Relaxed surfaces of YCoNiSi2 (I-4m2)

Miller indices refer to the conventional cell with roughly a = 3.9 Å, c = 9.6 Å. A slab's termination, or an adsorbate's site, needn't be the most stable one. Unless it was free, the lattice is the bulk crystal's, which may come from another functional.

A (001) slab (3 Co, 3 Ni, 6 Si and 3 Y atoms, net moment 1.7 μB), relaxed in PBEsol with the first 5 atoms held:
15
Lattice="3.8782 0 0 0 3.8782 0 0 0 28.4645" pbc="T T F"
Y 1.939 1.939 12.445
Si 0 0 13.666
Co 1.939 0 14.843
Ni 0 1.939 14.843
Si 1.939 1.939 16.019
Y 0 0 7.898
Si 1.939 1.939 8.824
Co 0 1.939 10.031
Ni 1.939 0 10.053
Si 0 0 11.244
Y 0 0 17.205
Si 1.939 1.939 18.461
Ni 1.939 0 19.617
Co 0 1.939 19.644
Si 0 0 20.693

A (001) slab (6 Co, 6 Ni, 12 Si and 6 Y atoms, net moment 2.8 μB), relaxed in PBEsol with the first 12 atoms held:
30
Lattice="3.8782 0 0 0 7.7564 0 0 0 29.6851" pbc="T T F"
Y 1.939 1.939 12.445
Y 1.939 5.817 12.445
Si 0 0 13.666
Si 0 3.878 13.666
Ni 1.939 0 14.843
Co 0 1.939 14.843
Ni 1.939 3.878 14.843
Co 0 5.817 14.843
Si 1.939 1.939 16.019
Si 1.939 5.817 16.019
Y 0 0 17.24
Y 0 3.878 17.24
Y 0 7.751 7.975
Si 1.939 1.982 8.843
Si 1.939 5.773 8.843
Co 1.939 0 10.043
Ni 0 1.954 10.047
Co 1.939 3.877 10.048
Ni 0 5.803 10.05
Si 0 0 11.227
Si 0 3.878 11.226
Si 1.939 1.94 18.456
Si 1.939 5.816 18.466
Ni 0 1.939 19.63
Ni 0 5.818 19.592
Co 1.939 0.021 19.668
Co 1.939 3.857 19.67
Si 0 0.021 20.843
Si 0 3.858 20.844
Y 1.939 5.821 21.72

A (103) slab (5 Co, 5 Ni, 10 Si and 5 Y atoms, net moment 2.6 μB), relaxed in PBEsol with the first 7 atoms held:
25
Lattice="3.8782 0 0 -1.9391 7.5388 0 0 0 26.4003" pbc="T T F"
Ni 1.939 4.575 11.35
Co 0 3.079 12.583
Si 0 0.834 12.909
Y 0 6.1 13.2
Si 1.939 3.827 13.492
Ni 1.939 1.582 13.817
Co 0 0.086 15.05
Co 1.939 1.438 7.962
Si 0 6.755 7.997
Y 1.939 4.594 8.347
Si 0 2.332 8.458
Ni 0 0.005 8.879
Co 0 6.065 10.147
Si 0 3.82 10.438
Y 1.939 1.562 10.712
Si 1.939 6.823 11.028
Si 1.939 5.373 15.379
Y 0 3.106 15.659
Si 1.939 0.852 15.967
Ni 0 6.13 16.247
Co 1.939 4.669 17.541
Si 1.939 2.345 17.922
Y 0 0.059 18.041
Ni 0 3.216 18.437
Si 0 5.435 18.418

A (104) slab (10 Co, 10 Ni, 20 Si and 10 Y atoms, net moment 4.8 μB), relaxed in PBEsol with the first 15 atoms held:
50
Lattice="3.8782 0 0 0 18.2378 0 0 0 25.4965" pbc="T T F"
Ni 1.939 3.782 11.729
Si 1.939 6.05 11.71
Y 0 8.342 11.729
Si 1.939 10.633 11.747
Co 1.939 12.901 11.729
Co 0 2.133 12.748
Ni 0 11.252 12.748
Si 0 13.52 12.73
Y 1.939 15.811 12.748
Si 0 18.102 12.767
Si 1.939 2.752 13.749
Ni 1.939 0.483 13.768
Y 0 5.043 13.768
Si 1.939 7.334 13.786
Co 1.939 9.602 13.768
Si 1.939 17.167 7.833
Co 1.939 1.112 7.89
Si 0 1.939 8.545
Y 1.939 4.194 8.748
Si 0 6.4 8.712
Ni 0 17.831 8.711
Co 0 8.605 8.968
Si 1.939 9.421 9.589
Ni 1.939 7.06 9.687
Si 1.939 13.91 9.69
Co 1.939 16.149 9.749
Y 0 11.681 9.773
Y 1.939 0.892 10.712
Si 0 3.147 10.707
Co 0 5.411 10.733
Ni 0 14.535 10.696
Si 0 16.803 10.713
Ni 0 7.957 14.753
Si 0 10.237 14.783
Y 1.939 12.517 14.783
Si 0 14.814 14.787
Co 0 17.098 14.805
Y 0 1.718 15.724
Co 1.939 6.335 15.831
Ni 1.939 15.446 15.755
Si 1.939 3.988 15.89
Si 1.939 17.754 15.858
Ni 0 4.771 16.534
Y 1.939 9.177 16.733
Si 0 6.973 16.805
Co 0 13.809 16.838
Si 0 11.443 16.925
Ni 1.939 12.253 17.54
Y 0 16.547 17.628
Si 1.939 14.451 17.828

A (105) slab (6 Co, 6 Ni, 12 Si and 6 Y atoms, net moment 2.7 μB), relaxed in PBEsol with the first 12 atoms held:
30
Lattice="3.8782 0 0 -1.9391 10.8165 0 0 0 25.381" pbc="T T F"
Si 0 1.585 10.854
Y 1.939 3.864 11.089
Si 0 6.143 11.323
Co 0 8.403 11.518
Ni 1.939 6.665 12.378
Si 1.939 8.925 12.573
Y 1.939 0.388 12.808
Si 0 2.667 13.042
Co 0 4.927 13.238
Ni 1.939 3.189 14.097
Si 1.939 5.448 14.292
Y 0 7.728 14.527
Y 0 0.106 7.878
Si 1.939 2.212 7.862
Co 1.939 4.375 8.383
Ni 0 2.774 8.934
Si 0 5.132 9.064
Y 1.939 7.35 9.46
Si 0 9.562 9.539
Co 1.939 1.022 9.811
Ni 1.939 10.127 10.664
Si 1.939 10.022 14.759
Co 0 1.467 14.999
Ni 0 10.584 15.777
Si 1.939 2.008 16.042
Y 0 4.222 16.155
Si 1.939 6.482 16.55
Co 1.939 8.82 16.667
Ni 0 7.167 17.287
Si 0 9.333 17.601
